Relaxed structures from a DFT study of antisite disorder in IrAl (Pm-3m); long-range order parameter 0.51, where 1 is ordered and 0 random

They can include metastable forms, forms that only their symmetry keeps from distorting, and reference structures, such as a clean host or a free molecule. Many lattices were held, and may come from another functional. Learned potentials proposed many of the starting structures, and made any amorphous part.

A periodic cell (106 Al and 106 Ir atoms), relaxed in PBEsol with the lattice free:
212
Lattice="-0.0488 -12.9036 6.6577 2.8182 -6.0456 -12.5363 13.9458 3.141 3.0375" pbc="T T T"
Al 4.196 -7.646 -11.117
Al 9.852 -4.692 -10.737
Ir 5.549 -9.247 -9.466
Ir 2.753 -9.072 -9.417
Ir 8.399 -6.373 -9.436
Ir 2.809 -6.259 -9.309
Ir 5.657 -6.345 -9.295
Ir 11.18 -6.145 -9.046
Ir 4.333 -4.356 -8.119
Al 9.729 -4.286 -8.093
Al 12.565 -4.247 -8.079
Al 6.994 -10.729 -7.978
Al 15.371 -4.366 -8.042
Al 4.053 -10.869 -7.909
Ir 7.153 -4.275 -7.928
Al 4.288 -7.832 -7.73
Al 12.409 -7.908 -7.541
Ir 4.164 -14.404 -7.385
Ir 6.951 -8.226 -7.4
Ir 9.794 -8.107 -7.428
Al 8.287 -6.156 -6.807
Ir 2.915 -6.125 -6.443
Ir 5.688 -5.986 -6.436
Al 13.959 -5.926 -6.398
Al 8.388 -12.351 -6.344
Ir 10.959 -12.363 -6.317
Ir 5.783 -12.303 -6.184
Ir 11.256 -5.999 -6.18
Ir 10.994 -3.216 -6.173
Ir 2.797 -12.367 -6.113
Ir 13.907 -3.368 -6.089
Ir 2.838 -3.282 -6.121
Al 11.318 -9.754 -6.026
Al 2.699 -9.613 -5.963
Al 8.439 -9.579 -5.963
Ir 5.572 -3.259 -6.042
Al 8.382 -3.154 -5.991
Al 5.554 -9.635 -5.941
Ir 13.864 -9.62 -5.899
Ir 16.705 -9.602 -5.88
Ir 2.759 -18.838 -5.845
Ir 5.613 -16.05 -5.735
Ir 2.764 -16.044 -5.582
Al 12.561 -1.329 -4.995
Al 9.784 -7.537 -4.876
Al 15.442 -1.384 -4.881
Ir 15.235 -7.554 -4.799
Al 6.967 -14.2 -4.692
Al 4.167 -14.133 -4.726
Ir 12.564 -13.92 -4.69
Al 6.916 -7.6 -4.749
Al 4.165 -7.505 -4.656
Al 12.803 -7.544 -4.687
Al 9.945 -14.12 -4.561
Al 1.523 -4.816 -4.515
Al 15.393 -4.686 -4.528
Al 15.466 -11.305 -4.426
Al 4.257 -11.241 -4.379
Ir 4.209 -4.88 -4.361
Al 6.809 -4.852 -4.431
Al 12.492 -4.627 -4.374
Al 12.653 -11.415 -4.344
Al 9.867 -11.344 -4.286
Al 9.8 -4.754 -4.326
Al 6.995 -11.325 -4.224
Al 4.17 -17.466 -4.022
Al 6.966 -17.385 -3.92
Ir 8.312 -2.865 -3.516
Ir 8.519 -9.373 -3.419
Ir 5.629 -9.329 -3.369
Al 11.244 -9.207 -3.357
Ir 2.818 -2.832 -3.399
Ir 5.548 -2.738 -3.361
Ir 11.089 -2.643 -3.415
Ir 2.749 -9.419 -3.262
Ir 13.856 -9.515 -3.08
Ir 13.955 -3.029 -3.103
Ir 13.973 -0.17 -3.134
Ir 11.213 -15.75 -3.043
Ir 2.711 -12.539 -3.002
Ir 11.198 -6.587 -3.043
Ir 8.386 -6.453 -3.048
Ir 13.963 -15.487 -2.876
Ir 8.396 -15.372 -2.94
Ir 5.567 -15.302 -2.866
Ir 5.632 -6.524 -2.773
Ir 14.059 -6.088 -2.768
Ir 2.77 -15.424 -2.746
Ir 11.119 -12.769 -2.65
Ir 2.844 -6.506 -2.744
Al 5.429 -12.893 -2.587
Al 8.423 -12.935 -2.628
Ir 13.95 -12.769 -2.579
Al 7.055 -4.304 -1.886
Ir 9.868 -4.429 -1.781
Al 1.564 -4.413 -1.734
Ir 4.299 -4.444 -1.708
Al 1.321 -10.883 -1.615
Al 9.838 -10.906 -1.584
Al 4.07 -10.834 -1.6
Al 6.977 -10.739 -1.643
Al 12.522 -10.982 -1.453
Al 15.379 -10.977 -1.531
Al 9.655 -8.112 -1.489
Al 12.384 -4.53 -1.492
Al 15.343 -4.4 -1.491
Al 12.511 -1.737 -1.475
Al 4.236 -8.191 -1.435
Al 12.585 -7.991 -1.366
Al 15.173 -8.035 -1.418
Al 9.544 -1.845 -1.434
Al 1.401 -8.034 -1.337
Ir 1.448 -1.808 -1.259
Ir 4.138 -1.796 -1.219
Ir 6.847 -1.648 -1.215
Al 9.963 -14.415 -1.042
Ir 7.061 -8.201 -0.991
Al 6.931 -14.489 -0.922
Ir 12.531 -14.391 -0.942
Al 15.232 -14.349 -0.938
Al 4.135 -14.489 -0.843
Al 8.515 -6.022 -0.355
Al 5.577 -6.185 -0.261
Ir 13.895 0.104 -0.293
Al 11.174 0.319 -0.328
Ir 8.285 -12.374 -0.202
Ir 10.99 -6.437 -0.239
Al 5.464 0.205 -0.236
Ir 8.449 0.313 -0.183
Ir 2.717 -12.366 -0.054
Ir 5.504 -12.251 -0.085
Ir 3.105 -6.285 -0.066
Ir 13.863 -6.167 0.034
Ir 2.811 0.16 0.021
Ir 11.066 -12.419 0.148
Ir 11.101 -9.514 0.241
Ir 8.281 -3.567 0.225
Al 5.608 -3.389 0.219
Ir 13.904 -12.37 0.291
Ir 2.794 -3.586 0.324
Ir 13.926 -3.17 0.34
Al 5.529 -9.756 0.414
Al 8.518 -9.783 0.358
Ir 11.049 -3.045 0.378
Al 2.493 -9.824 0.547
Al 13.924 -9.839 0.492
Al 7.084 -1.412 1.385
Al 12.554 -1.293 1.374
Al 6.922 -7.734 1.467
Al 12.451 -7.747 1.547
Ir 1.281 -7.64 1.46
Al 4.065 -1.575 1.468
Al 9.713 -1.205 1.489
Ir 6.881 -14.085 1.581
Al 9.823 -7.647 1.633
Ir 1.416 -14.139 1.704
Ir 4.132 -14.046 1.676
Al 3.9 -7.884 1.664
Al 12.31 -5.001 1.679
Ir 10.196 1.303 1.709
Al 9.638 -13.837 1.814
Al 12.734 1.361 1.812
Al 1.414 -5.105 1.912
Al 4.158 -5.053 1.915
Ir 9.755 -5.056 1.889
Al 7.093 -4.964 1.906
Al 6.995 -11.598 2.003
Ir 9.531 -11.194 2.044
Al 1.248 -11.616 2.101
Al 4.09 -11.542 2.062
Al 12.311 -11.391 2.061
Al 15.315 -11.362 2.198
Ir 5.569 -3.157 2.909
Al 13.94 -3.024 2.943
Ir 8.397 -2.914 2.925
Ir 5.659 -9.498 2.955
Ir 13.927 -9.325 2.96
Al 10.986 -3.039 2.983
Ir 2.718 -9.678 3.068
Al 8.298 -9.309 3.115
Ir 11.183 -9.39 3.162
Ir 13.919 -6.484 3.173
Ir 13.949 -0.548 3.337
Ir 8.172 -6.728 3.426
Al 5.543 -6.892 3.539
Ir 11.096 -6.699 3.547
Ir 2.844 -6.609 3.563
Ir 11.156 -0.442 3.633
Ir 8.231 -12.972 3.768
Ir 5.455 -12.942 3.763
Ir 2.658 -12.925 3.871
Ir 11.13 -12.838 3.864
Ir 12.483 -4.489 4.436
Ir 9.755 -4.667 4.542
Al 7.061 -4.613 4.487
Al 9.663 -11.01 4.61
Al 12.779 -10.995 4.667
Al 4.031 -11.067 4.849
Al 6.813 -11.133 4.769
Al 1.166 -11.031 4.928
Al 3.916 -8.441 5.077
Al 12.496 -8.197 5.118
Al 12.534 -1.954 5.12
Ir 9.618 -8.528 5.197
Al 6.999 -8.429 5.218
Ir 13.948 -6.32 5.97
Ir 11.076 -6.288 6.154
Ir 5.721 -10.051 6.732
Ir 13.768 -9.952 6.759
Al 8.548 -10.071 6.928
Al 11.22 -9.768 6.975
Ir 12.492 -7.814 7.907

A periodic cell (106 Al and 106 Ir atoms), relaxed in PBEsol with the lattice free:
212
Lattice="-0.0206 -5.7442 12.7863 -9.2268 8.6613 6.4316 -12.2306 -8.6163 -3.1747" pbc="T T T"
Ir -10.422 -7.42 -1.601
Al -13.491 -6.852 -1.637
Ir -11.758 -5.578 -0.226
Ir -12.495 -8.631 -0.13
Ir -6.229 -2.922 -0.111
Ir -9.086 -5.673 0.084
Ir -9.13 -2.811 0.449
Ir -13.657 -4.131 1.206
Ir -4.063 -1.234 1.192
Al -13.529 -6.794 1.269
Ir -11.206 -1.464 1.43
Al -1.576 -1.723 1.453
Al -16.684 -4.214 1.625
Al -13.824 -1.596 1.579
Al -10.745 -6.84 1.675
Al -7.444 -1.492 1.709
Al -10.881 -4.123 1.861
Ir -7.776 -6.999 1.988
Ir -7.679 -4.383 1.954
Al -12.153 -8.926 2.607
Ir -15.216 -5.823 2.808
Ir -5.652 -2.833 2.825
Ir -18.314 0.002 2.811
Ir -15.38 0.047 2.89
Ir -5.791 0.004 2.94
Ir -5.563 -5.677 2.997
Ir -2.982 -3.302 3.012
Al -2.918 -0.109 3.05
Ir -3.324 2.731 2.995
Al -9.498 -0.222 3.051
Ir -9.663 -8.526 3.198
Ir -12.425 -5.659 3.34
Ir -15.37 -2.854 3.267
Ir -9.291 -2.704 3.335
Ir -12.407 0.112 3.317
Al -5.853 2.666 3.319
Ir -12.213 -11.346 3.439
Ir -18.259 -2.762 3.39
Ir -9.53 -5.591 3.533
Ir -12.493 -2.812 3.455
Ir -9.069 2.569 3.687
Al -7.331 -6.844 4.467
Ir -7.299 -4.224 4.574
Al -7.002 -1.634 4.636
Al -16.751 -1.201 4.725
Al -7.349 1.055 4.652
Ir -16.944 1.392 4.72
Al -10.72 4.154 4.727
Al -14.152 4.328 4.721
Al -13.794 -7.167 4.789
Al -11.047 -7.144 4.829
Ir -16.746 -4.729 4.826
Al -14.137 -4.335 4.8
Ir -1.744 -1.601 4.75
Ir -4.358 -1.496 4.813
Al -19.959 -1.395 4.899
Al -14.111 -1.421 4.908
Al -4.41 1.026 4.939
Al -14.364 1.297 4.85
Al -10.856 1.316 4.921
Al -7.51 4.261 4.856
Al -13.708 -9.971 5.024
Al -10.783 -9.834 4.994
Al -10.98 -4.163 4.995
Al -4.618 -4.182 5.019
Al -10.964 -1.52 5.026
Ir -12.6 2.783 5.863
Al -8.912 -5.516 6.041
Ir -12.291 5.595 6.024
Al -18.226 -3.136 6.123
Ir -8.867 -2.524 6.052
Ir -12.563 -0.028 6.218
Ir -8.916 -8.137 6.253
Al -5.92 2.69 6.327
Ir -12.155 -11.421 6.378
Al -9.088 2.717 6.387
Ir -9.249 5.443 6.442
Ir -12.365 -8.492 6.543
Ir -12.775 -5.613 6.499
Ir -12.688 -2.875 6.472
Ir -9.326 8.375 6.469
Al -8.929 -0.087 6.589
Al -18.247 0.331 6.63
Ir -15.501 2.833 6.628
Ir -15.286 -8.445 6.651
Al -15.47 -5.669 6.691
Ir -15.686 -2.841 6.659
Ir -3.003 -0.089 6.726
Ir -6.219 0.088 6.668
Ir -6.102 -5.542 6.777
Ir -5.98 -2.756 6.804
Ir -3.013 -2.814 6.784
Ir -15.596 0.046 6.78
Ir -10.466 -4.276 7.53
Ir -19.644 -1.602 7.538
Al -10.868 -6.834 7.649
Al -13.737 4.338 7.621
Al -11.004 4.077 7.683
Al -10.585 -9.826 7.841
Ir -10.697 -1.409 7.776
Ir -10.81 1.55 7.779
Ir -7.476 3.906 7.78
Al -7.91 -3.955 7.938
Al -13.597 1.398 7.901
Al -7.895 -9.823 8.141
Al -4.44 -7.082 8.111
Al -13.82 -1.364 8.077
Al -4.486 1.421 8.097
Al -7.572 -6.785 8.165
Al -4.397 -4.311 8.202
Al -1.461 -4.323 8.17
Al -14.016 -4.127 8.205
Al -17.105 -1.368 8.225
Al -4.48 -1.373 8.249
Al -13.691 -9.936 8.293
Al -13.826 -7.152 8.263
Al -16.994 -7.13 8.273
Al -17.04 -4.193 8.438
Ir -7.85 -1.382 8.413
Al -7.394 1.452 8.377
Ir -13.288 -12.439 8.513
Ir -9.276 -7.987 9.19
Ir -9.189 -11.633 9.292
Al -11.864 -2.938 9.3
Ir -6.153 -8.551 9.443
Al -9.674 0.119 9.449
Al -9.257 2.968 9.362
Ir -9.383 5.505 9.436
Ir -11.932 -8.455 9.496
Al -9.739 -5.532 9.513
Ir -18.664 -5.754 9.628
Ir -12.385 -5.493 9.587
Ir -15.139 0.096 9.563
Ir -15.581 -8.622 9.677
Ir -15.407 -5.654 9.724
Ir -6.027 -5.6 9.677
Al -6.226 -2.857 9.679
Ir -15.475 -2.686 9.696
Ir -2.955 -5.792 9.816
Ir -2.902 -2.863 9.806
Ir -5.918 0.03 9.759
Al -12.258 2.741 9.795
Ir -18.547 -2.709 9.885
Al -11.718 -11.077 9.978
Ir -9.407 -2.998 9.982
Ir -12.18 -0.032 10.01
Ir -6.191 3.021 10.03
Ir -9.994 -9.643 11.018
Al -13.834 -7.34 10.95
Al -7.864 -1.168 11.028
Al -16.977 -1.038 11.022
Ir -8.147 1.417 10.98
Al -7.611 -10.293 11.095
Al -13.82 -4.003 11.091
Ir -13.779 -9.933 11.229
Al -4.675 -7.194 11.207
Al -17.065 -7.109 11.179
Al -7.789 -4.522 11.177
Al -4.559 -4.271 11.19
Al -4.54 -1.429 11.204
Al -7.909 -7.344 11.281
Al -7.81 4.506 11.332
Ir -10.605 -6.958 11.418
Al -19.902 -4.21 11.371
Ir -13.889 1.479 11.45
Al -10.828 -1.499 11.471
Al -10.757 4.539 11.484
Ir -17.258 -4.604 11.596
Al -10.733 -4.338 11.569
Al -10.627 1.376 11.599
Ir -14.14 -1.252 11.651
Ir -6.293 -2.853 12.338
Al -11.928 -8.822 12.405
Ir -15.675 -8.704 12.52
Al -2.642 -5.623 12.462
Al -15.723 -2.828 12.534
Ir -15 -5.815 12.61
Al -12.489 -5.798 12.625
Ir -6.269 -5.78 12.652
Ir -6.37 -0.043 12.711
Ir -3.223 -2.849 12.819
Ir -18.285 -2.443 12.769
Al -8.862 -2.852 12.854
Al -15.535 0.387 12.904
Ir -12.153 2.927 12.919
Al -18.698 -5.936 13.033
Ir -12.286 -2.921 12.979
Ir -12.167 -0.014 13.022
Ir -9.203 -0.247 13.065
Ir -9.204 2.907 13.061
Ir -9.144 -5.651 13.261
Al -4.593 -4.451 13.998
Al -16.941 -4.348 14.149
Al -4.93 -1.486 14.219
Al -16.731 -7.281 14.323
Al -13.902 -4.348 14.291
Al -13.95 -1.354 14.284
Al -7.767 1.283 14.399
Al -10.925 -4.344 14.468
Al -7.502 -4.336 14.507
Al -20.119 -4.232 14.575
Ir -7.412 -1.849 14.646
Al -10.694 -1.591 14.599
Al -10.7 1.422 14.576
Ir -15.438 -2.85 15.62
Ir -12.308 -0.158 15.971
Al -12.652 -2.968 16.083
Ir -9.144 -0.161 16.084
Ir -6.262 0.13 16.145
Ir -9.131 2.893 16.116
Al -10.62 1.25 17.489
Al -7.815 1.248 17.858
